Relaxed structures: amorphous As24Sb24Te29Se23

A learned potential made each cell by melting and quenching, and DFT then relaxed it at 0 K.

A cell of the glass, with its volume free (24 As, 24 Sb, 23 Se and 29 Te atoms), relaxed in r2SCAN+rVV10:
100
Lattice="14.5482 0 0 0 14.5482 0 0 0 14.5482" pbc="T T T"
Sb 12.711 5.798 0.147
Sb 2.547 4.544 0.36
Sb 1.741 12.729 0.393
Sb 11.518 13.578 0.803
Te 10.25 7.867 0.985
Se 4.979 13.505 1.006
As 14.286 8.836 1.368
As 6.702 4.031 1.531
Sb 3.65 1.07 1.998
Te 5.061 6.063 2.008
As 5.951 10.141 2.17
As 1.342 10.552 2.166
As 8.448 10.709 2.224
Te 11.742 11.123 2.23
Te 14.125 0.017 2.319
Te 10.01 0.829 2.29
Sb 12.455 2.362 2.402
Te 12.931 5.528 3.009
Te 1.98 3.826 3.089
As 5.388 12.351 3.122
As 7.795 12.997 3.108
Te 5.972 2.157 3.299
Te 8.536 4.971 3.266
As 0.524 7.363 3.255
Te 3.067 8.952 3.311
As 6.352 8.733 4.249
As 4.226 4.497 4.319
Se 8.691 9.395 4.268
Te 2.451 13.737 4.522
Se 13.762 8.703 4.787
Sb 0.795 10.845 4.839
Se 12.179 2.259 5.146
As 8.39 3.078 5.062
Se 13.267 12.514 5.123
Te 10.95 6.414 5.351
As 7.872 12.503 5.535
Sb 1.068 1.509 5.553
Te 2.919 6.649 5.653
As 10.629 3.818 5.964
Se 9.656 14.029 6.06
Te 6.092 14.411 6.13
Se 5.854 9.919 6.298
Te 3.527 2.648 6.399
As 6.942 6.327 6.595
As 3.921 13.017 6.621
Se 6.956 3.914 6.858
Te 14.27 4.564 6.877
Te 11.371 10.184 7.374
Sb 3.995 8.604 7.596
Te 9.26 6.944 7.652
Sb 13.148 12.366 7.699
Se 0.842 0.324 7.914
Sb 2.217 5.09 8.086
As 3.216 0.197 8.341
Te 0.925 10.888 8.417
As 9.736 13.433 8.425
As 10.541 3.421 8.482
Sb 14.085 8.37 8.454
Se 8.259 11.389 8.516
As 5.486 6.574 8.594
Te 11.983 1.327 8.738
Sb 12.357 5.426 8.839
Se 8.078 0.469 9.289
Sb 6.108 12.561 9.401
Se 1.578 7.256 9.639
Se 4.786 10.242 9.943
Sb 0.969 2.789 10.101
Sb 10.627 9.77 10.053
Se 2.949 13.298 10.326
As 3.654 2.553 10.445
Sb 6.669 8.371 10.408
Se 12.952 8.664 10.832
Sb 6.997 4.166 10.851
Se 13.172 4.657 11.219
Te 11.185 12.28 11.234
Te 9.037 6.186 11.274
Sb 14.442 0.261 11.353
As 4.516 7.231 11.603
As 8.569 14.428 11.641
Sb 11.161 3.032 11.73
Se 2.431 4.181 11.762
Se 6.809 12.792 11.924
Sb 1.085 9.878 11.95
Sb 3.885 0.477 12.16
Se 5.55 5.329 12.716
Se 12.411 1.019 12.845
Te 7.597 2.149 12.788
As 9.718 11.033 13.102
Te 3.518 11.143 13.106
Se 1.555 0.685 13.346
Te 14.114 11.819 13.346
Te 7.143 9.301 13.5
Te 1.154 7.77 13.946
Sb 8.178 6.657 14.004
Sb 4.458 8.51 14.092
Te 10.522 4.041 14.377
As 11.559 9.897 14.439
Se 9.008 12.891 14.407
Se 4.28 2.574 14.477
Te 14.425 3.468 14.467

A cell of the glass, with its volume free (24 As, 24 Sb, 23 Se and 29 Te atoms), relaxed in r2SCAN+rVV10:
100
Lattice="14.696 0 0 0 14.696 0 0 0 14.696" pbc="T T T"
Te 11.56 5.837 0.05
As 4.775 2.701 0.425
Te 3.29 10.832 0.449
Se 14.351 3.028 0.505
Te 10.473 9.905 0.64
As 7.965 6.72 0.667
As 12.2 2.278 1.276
As 14.644 11.943 1.363
As 10.155 7.481 1.567
As 8.323 2.134 1.916
Te 3.471 4.452 1.914
As 4.856 7.711 1.924
Te 2.242 14.676 2.038
Te 0.561 6.723 2.09
As 11.821 4.477 2.338
As 5.906 5.468 2.347
Sb 8.241 12.283 2.315
Se 6.758 9.118 2.572
Te 9.769 0.082 2.825
Sb 0.856 2.391 2.826
Te 12.425 12.023 2.804
As 13.546 8.486 3.019
Te 9.415 4.135 3.283
Te 13.093 1.194 3.504
Se 6.519 2 3.51
Se 6.085 12.963 3.62
Se 3.801 7.656 4.135
Te 0.82 9.855 4.149
Sb 4.989 10.555 4.137
As 14.537 5.179 4.171
As 3.48 0.243 4.404
Te 9.534 11.036 4.518
As 12.738 6.82 4.742
Sb 5.878 6.219 4.993
Sb 14.034 12.043 5.16
Sb 7.65 0.483 5.316
Se 4.498 4.105 5.544
Te 2.941 12.631 5.509
Te 1.679 1.711 5.81
Se 12.156 3.771 6.003
Se 1.278 5.794 6.021
Te 9.619 7.019 6.154
Se 6.311 9.924 6.384
As 7.795 11.842 6.357
Te 11.247 14.37 6.474
Se 8.76 2.567 6.612
Se 12.503 10.499 6.608
Sb 14.326 7.687 6.737
Se 5.41 0.754 6.811
Sb 13.062 1.826 7.538
Sb 5.957 3.281 7.519
Se 3.006 8.64 7.633
Sb 10.763 5.018 7.821
Sb 2.58 0.067 8.006
Sb 1.55 10.794 8.161
Sb 11.694 12.32 8.316
Sb 8.22 7.869 8.441
Te 5.821 6.376 8.529
Te 9.112 11.148 8.574
Te 0.033 13.654 8.779
Sb 9.277 1.255 8.891
Te 12.781 6.659 8.923
Te 0.496 3.89 9.193
Sb 4.953 9.222 9.239
Te 3.683 11.986 9.523
Se 11.592 2.512 9.588
Se 4.187 3.244 9.652
Te 6.585 14.22 9.656
As 2.151 1.958 9.95
Sb 1.426 7.433 10.203
Se 0.206 9.734 10.237
Se 8.143 3.077 10.449
Sb 9.246 6.341 10.777
As 11.693 14.124 10.866
As 14.073 0.095 11.089
Sb 5.95 1.872 11.324
Se 3.62 8.317 11.506
Se 6.899 7.231 11.633
Se 10.799 8.088 11.903
Sb 8.049 13.185 11.876
Sb 14.562 4.048 12.017
As 12.116 12.038 12.241
Te 3.312 0.017 12.409
Sb 2.346 10.59 12.4
Te 14.57 6.828 12.506
As 14.502 12.755 12.495
Se 2.39 4.034 12.688
Se 6.118 11.681 12.822
Sb 9.176 9.845 12.867
Te 11.099 0.923 12.984
Te 5.796 4.446 13.36
As 7.124 8.379 13.714
Te 7.445 0.411 13.872
Te 8.639 4.653 13.905
As 2.596 2.055 14.048
As 11.554 13.355 14.312
As 1.523 8.992 14.401
Sb 5.046 13.52 14.361
Se 14.03 10.034 14.663
As 13.966 13.883 14.651

A cell of the glass, with its volume free (24 As, 24 Sb, 23 Se and 29 Te atoms), relaxed in r2SCAN+rVV10:
100
Lattice="14.6501 0 0 0 14.6501 0 0 0 14.6501" pbc="T T T"
Se 12.914 10.625 0.048
As 10.637 8.647 0.305
As 4.897 10.451 0.306
Se 12.716 2.943 0.728
Se 4.579 4.699 0.733
Te 0.498 5.492 0.699
As 7.046 9.168 0.66
As 10.31 2.738 0.788
Te 9.086 6.493 0.817
Te 1.171 1.211 0.987
As 0.096 9.534 1.138
Se 1.597 11.462 1.349
Te 10.038 13.42 1.288
Te 12.794 13.569 1.65
As 4.684 1.297 1.653
As 3.772 8.727 1.742
As 8 10.979 2.036
As 10.296 10.099 2.328
As 2.887 14.366 2.338
Te 11.66 6.369 2.364
As 3.84 3.435 2.644
Se 6.685 0.394 2.676
Sb 13.269 1.536 2.946
Te 5.894 7.905 3.009
Sb 1.547 5.984 3.27
Se 4.907 11.969 3.348
As 7.682 3.631 3.438
Sb 2.76 10.482 3.511
Sb 9.538 7.837 3.62
Te 13.874 9.781 3.676
Se 10.704 1.588 3.86
As 13.886 7.18 4.007
As 5.446 4.283 4.313
Sb 6.739 10.372 4.353
Te 0.126 3.935 4.549
Se 2.481 0.309 4.626
As 7.422 1.472 4.69
As 1.296 12.935 5.105
Te 8.828 5.065 5.307
Te 9.433 12.843 5.465
As 3.853 6.814 5.556
Te 13.494 13.837 5.56
As 5.252 2.182 5.674
Sb 11.079 3.32 5.741
Se 9.728 8.845 6.098
Sb 11.372 10.878 6.155
Sb 13.573 6.234 6.537
Te 2.381 8.859 6.459
As 2.843 4.698 6.628
Te 5.795 13.641 6.633
Te 6.027 7.252 6.928
Te 13.553 1.422 7.245
Se 9.585 1.949 7.426
Sb 2.645 12.458 7.451
As 6.4 2.979 7.736
Se 13.471 8.6 7.772
Sb 7.964 12.084 7.778
As 1.064 5.467 8.11
Se 2.398 0.286 8.211
Te 4.228 4.141 8.803
Se 10.958 11.108 8.751
Sb 11.098 8.472 8.933
Sb 5.789 0.535 9.003
Te 2.167 7.725 8.997
Te 0.512 11.464 9.045
Te 12.357 4.187 9.154
Te 8.571 5.446 9.172
Te 5.172 10.086 9.153
As 9.922 3.156 9.455
Te 12.82 0.069 9.576
Sb 5.035 7.182 9.559
Te 8.346 14.075 9.777
Sb 0.999 14.05 10.288
Te 8.294 8.942 11.147
Se 4.096 12.865 11.106
Te 0.896 2.483 11.165
Sb 13.996 6.878 11.195
Se 12.001 8.544 11.42
As 5.65 11.073 11.532
Sb 12.827 2.962 11.679
Se 2.728 5.488 11.897
Sb 9.076 6.259 11.919
Te 4.452 1.874 12.017
Sb 13.732 11.086 12.166
Se 11.886 12.968 12.213
Te 6.407 5.527 12.579
Se 0.794 8.54 12.626
Se 4.322 9.471 12.792
Sb 7.726 1.135 12.946
Se 12.938 5.31 12.952
Se 9.754 3.595 13.215
Se 0.816 12.831 13.212
Sb 4.185 14.11 13.432
Sb 2.467 3.349 13.506
Te 9.008 10.317 13.476
Sb 13.559 14.551 13.638
Sb 2.48 7.027 13.94
Se 6.671 13.641 14.046
As 10.16 0.666 14.105
Sb 7.231 3.668 14.51

A cell of the glass, with its volume free (24 As, 24 Sb, 23 Se and 29 Te atoms), relaxed in r2SCAN+rVV10:
100
Lattice="14.7641 0 0 0 14.7641 0 0 0 14.7641" pbc="T T T"
Te 8.014 1.909 0.234
Se 10.437 5.712 0.215
Se 1.501 7.509 0.229
Sb 12.812 8.218 0.245
As 9.041 13.12 0.446
Sb 3.868 6.41 0.492
Sb 12.907 3.085 0.607
Sb 2.953 9.937 0.648
Se 10.451 9.293 0.724
Te 5.033 12.096 1.379
Te 4.187 1.763 1.455
As 6.863 10.249 1.763
As 6.58 0.682 2.042
Te 6.938 5.972 2.147
Te 14.015 10.039 2.101
As 10.138 11.944 2.284
Sb 8.698 3.72 2.426
As 11.623 1.95 2.716
Te 13.035 6.024 2.71
Te 1.812 13.178 2.89
Te 12.974 14.487 3.004
Sb 0.552 7.74 3.148
Se 3.339 9.037 3.118
Se 3.343 4.396 3.493
Se 8.066 11.449 3.507
As 0.273 2.881 3.63
Se 7.169 2.13 3.864
As 10.687 13.687 3.993
Sb 5.05 6.251 4.293
As 2.834 0.383 4.361
As 12.76 3.462 4.423
As 4.424 10.819 4.436
As 1.478 4.601 5.026
Te 7.889 8.253 5.056
As 2.213 11.726 5.118
Sb 11.268 7.315 5.167
Sb 11.506 11.392 5.172
As 0.671 1.1 5.31
Te 9.853 4.818 5.411
Te 14.483 8.62 5.828
As 13.559 6.152 5.926
Se 6.126 4.648 5.994
Te 5.676 13.538 6.179
As 3.054 13.701 6.389
Te 12.358 1.792 6.584
As 7.928 6.092 6.671
Te 4.893 9.513 6.688
Te 9.13 11.982 6.659
Te 1.901 2.813 6.949
Se 13.042 12.546 6.92
Te 8.525 1.415 7.266
Te 3.192 6.289 7.534
Sb 8.598 9.296 7.637
Se 10.887 8.159 7.722
Sb 5.771 1.082 7.797
As 2.624 10.326 7.815
Se 13.696 5.833 8.378
As 1.547 8.068 8.492
Sb 11.066 13.231 8.554
Sb 12.804 3.466 8.801
Sb 0.469 14.298 8.788
Se 6.172 4.049 9.258
Se 10.369 4.392 9.282
Te 0.159 11.533 9.527
Te 3.941 11.313 9.846
As 8 13.314 9.799
Sb 9.497 2.014 9.879
Se 11.32 11.073 9.886
Sb 4.041 5.548 10.217
Se 6.029 14.667 10.166
As 2.621 0.101 10.352
Sb 8.046 6.447 10.363
Te 5.624 7.88 10.59
Se 13.278 14.525 10.605
Te 1.772 2.614 10.765
Te 7.38 11.003 10.826
Te 2.026 7.925 11.136
Sb 13.898 7.846 11.155
Sb 6.991 2.728 11.346
As 1.874 11.43 11.511
Se 9.328 13.976 11.731
Sb 13.608 2.068 11.817
Se 9.706 8.056 11.767
Sb 10.192 11.551 12.216
As 1.41 13.792 12.179
Se 7.929 4.941 12.506
Sb 10.921 5.089 12.478
Te 13.866 5.517 12.763
Se 13.397 9.716 12.873
Se 4.296 4.823 13.169
Te 10.99 2.3 13.297
Te 5.926 12.018 13.27
Sb 2.277 3.077 13.604
As 4.212 1.178 13.687
Se 3.016 13.86 13.979
Sb 8.819 7.71 14.227
Se 4.859 8.588 14.227
Te 14.569 0.963 14.339
Te 11.499 13.248 14.327
As 8.045 10.898 14.393

A cell of the glass, with its volume free (24 As, 24 Sb, 23 Se and 29 Te atoms), relaxed in r2SCAN+rVV10:
100
Lattice="14.8188 0 0 0 14.8188 0 0 0 14.8188" pbc="T T T"
Se 2.38 3.12 0.165
Sb 0.858 0.901 0.407
Te 11.427 0.368 0.639
Se 14.319 8.936 0.679
As 4.016 13.253 0.655
Te 14.572 12.616 0.753
Sb 14.586 6.18 0.935
Se 8.698 10.196 1.175
Te 13.677 3.214 1.341
Te 4.798 9.365 1.304
Te 7.16 4.963 1.624
Sb 10.987 4.817 1.723
As 4.538 0.6 1.812
As 8.945 6.821 1.863
As 12.286 13.053 1.966
Sb 12.669 8.947 2.646
As 7.134 9.126 2.683
As 7.298 12.762 2.743
Te 2.13 0.571 2.965
Sb 4.855 5.97 2.982
Te 3.326 10.825 3.196
Se 13.391 6.484 3.271
Sb 0.673 12.78 3.492
Se 9.098 14.131 3.61
As 7.551 1.191 3.709
Sb 1.557 8.617 3.655
As 5.652 14.37 3.791
Te 10.879 2.717 3.912
Se 13.277 14.14 3.91
Te 1.961 4.396 4.345
Se 14.335 10.13 4.336
As 9.657 10.366 4.413
As 7.195 10.925 4.441
Te 4.588 3.561 4.481
Te 9.299 6.062 4.992
As 6.082 7.178 5.03
Sb 11.596 4.589 5.881
Sb 4.548 9.196 6.007
Se 7.478 1.551 6.117
Se 2.145 8.172 6.121
Se 10.441 11.89 6.12
Se 11.863 8.238 6.168
As 9.477 8.453 6.169
Sb 2.702 0.711 6.385
Sb 10.008 1.012 6.648
Te 1.796 12.897 6.566
Te 0.026 1.686 6.746
Sb 0.718 4.394 6.944
As 5.185 5.774 6.879
Sb 7.67 13.13 7.108
Sb 12.478 10.574 7.28
Sb 7.608 4.675 7.563
Se 5.302 14.165 7.714
Se 10.699 3.164 7.955
Se 5.069 7.862 8.222
Sb 4.458 11.76 8.151
Se 7.051 11.055 8.5
Se 3.648 1.956 8.577
Se 13.059 13.413 8.598
As 2.758 4.13 8.758
As 8.28 6.984 8.786
Se 9.184 14.547 8.795
Te 0.638 10.117 9.048
Te 10.426 10.241 9.24
As 13.343 1.625 9.423
As 0.302 12.697 9.64
Te 13.571 4.298 9.832
Te 10.494 6.04 9.789
Te 6.703 3.443 10.004
Se 1.295 6.964 10.407
Sb 6.394 6.217 10.578
As 1.106 3.574 10.675
Te 3.792 12.241 10.837
Sb 11.424 12.861 10.832
As 0.522 1.154 10.907
Sb 3.825 9.437 11.117
Te 11.077 8.384 11.192
Te 11.457 1.118 11.411
Sb 14.779 8.977 11.569
Te 6.597 9.389 11.916
Te 13.865 12.147 11.983
Se 8.669 14.382 12.324
Sb 6.105 14.615 12.427
Sb 1.365 5.549 12.599
As 13.691 0.958 12.874
Sb 3.844 2.606 12.924
Te 7.744 5.629 12.929
As 11.43 4.137 13.01
Te 4.113 5.484 12.988
Te 2.203 9.486 13.407
As 13.721 3.349 13.542
Te 2.599 14.224 13.49
Te 11.025 11.405 13.634
Se 6.101 1.888 14.005
As 6.641 7.789 13.994
Te 12.219 6.464 14.122
Se 5.971 12.714 14.221
As 8.969 8.226 14.569
Sb 9.33 13.376 14.636
Se 9.938 3.267 14.685

A cell of the glass, with its volume free (24 As, 24 Sb, 23 Se and 29 Te atoms), relaxed in r2SCAN+rVV10:
100
Lattice="14.5916 0 0 0 14.5916 0 0 0 14.5916" pbc="T T T"
As 8.344 14.152 0.029
As 2.605 14.547 0.151
Te 6.627 5.634 0.269
Sb 11.683 9.749 0.617
Se 9.429 2.769 0.691
As 5.155 7.829 0.84
Sb 14.357 2.194 0.879
Se 13.948 8.468 1.112
Te 5.86 1.894 1.259
Te 7.211 9.492 1.448
As 10.124 0.572 1.482
As 13.456 13.178 1.467
Sb 11.009 4.489 1.91
As 9.063 7.546 1.928
Te 5.5 12.75 1.981
As 4.011 0.315 2.199
Se 0.537 0.008 2.454
Te 0.601 5.215 2.505
Sb 4.79 4.351 2.576
As 13.015 7.022 2.841
Te 2.348 10.677 2.941
Se 4.577 7.264 3.069
Se 10.713 8.77 3.137
As 8.427 14.58 3.251
Te 13.247 11.336 3.421
Se 9.548 12.424 3.36
Se 11.951 2.68 3.496
Sb 1.773 7.88 3.708
As 4.658 11.351 4.029
Sb 14.489 3.051 4.249
Se 6.865 4.375 4.178
Se 13.835 8.139 4.742
Sb 11.661 13.395 4.657
Te 3.256 2.957 4.788
Sb 6.477 1.901 4.957
Se 7.499 7.923 5.001
Sb 1.057 12.565 4.995
Se 9.051 1.248 5.229
Se 10.537 5.895 5.442
Sb 9.283 10.031 5.716
Te 3.868 13.149 5.834
Te 2.687 7.163 6.292
Te 14.213 0.267 6.355
Se 14.063 4.527 6.357
Sb 4.781 9.114 6.444
Te 7.15 11.591 6.652
As 4.456 4.231 6.781
Sb 8.354 6.374 6.801
Se 0.656 10.696 6.781
Sb 11.603 4.084 6.967
Te 11.477 11.852 7.005
Se 6.08 2.498 7.469
Sb 3.002 10.985 7.95
Sb 9.119 13.61 7.887
Te 13.919 7.272 8.182
Te 9.763 8.528 8.231
Te 2.484 3.656 8.441
Se 5.724 7.949 8.598
Sb 14.463 0.583 9.147
As 11.857 5.779 9.087
Te 2.662 14.258 9.124
Te 11.054 1.07 9.272
As 13.164 9.485 9.449
Sb 7.445 9.85 9.378
Te 6.592 14.411 9.425
As 2.291 8.808 9.77
As 9.683 12.098 10.048
Sb 7.936 3.567 10.308
Sb 1.321 6.22 10.338
As 13.633 12.853 10.343
Sb 3.8 1.936 10.421
Te 13.387 4.09 10.385
Se 4.977 11.188 10.473
Se 5.906 5.198 10.607
As 0.477 9.848 11.046
As 11.402 13.711 10.987
As 11.941 8.285 11.274
As 7.843 13.182 11.321
As 4.181 8.986 11.45
Sb 2.949 12.313 11.748
Te 9.552 5.418 11.754
Te 1.435 2.425 11.945
Te 7.823 8.74 12.025
As 9.013 0.533 12.44
Se 7.218 2.139 12.372
Sb 11.364 3.362 12.358
Te 14.341 7.62 12.356
Se 11.841 10.319 12.459
As 0.166 13.634 12.476
Sb 4.882 4.427 12.889
Te 4.541 14.356 12.922
Te 2.934 6.412 13.026
Sb 7.078 11.127 13.304
Se 3.284 10.152 13.37
Te 12.882 0.606 13.529
Se 9.465 12.094 14.002
Te 12.952 4.739 14.316
Te 0.126 11.665 14.33
As 2.27 2.401 14.416
Se 10.334 7.599 14.48
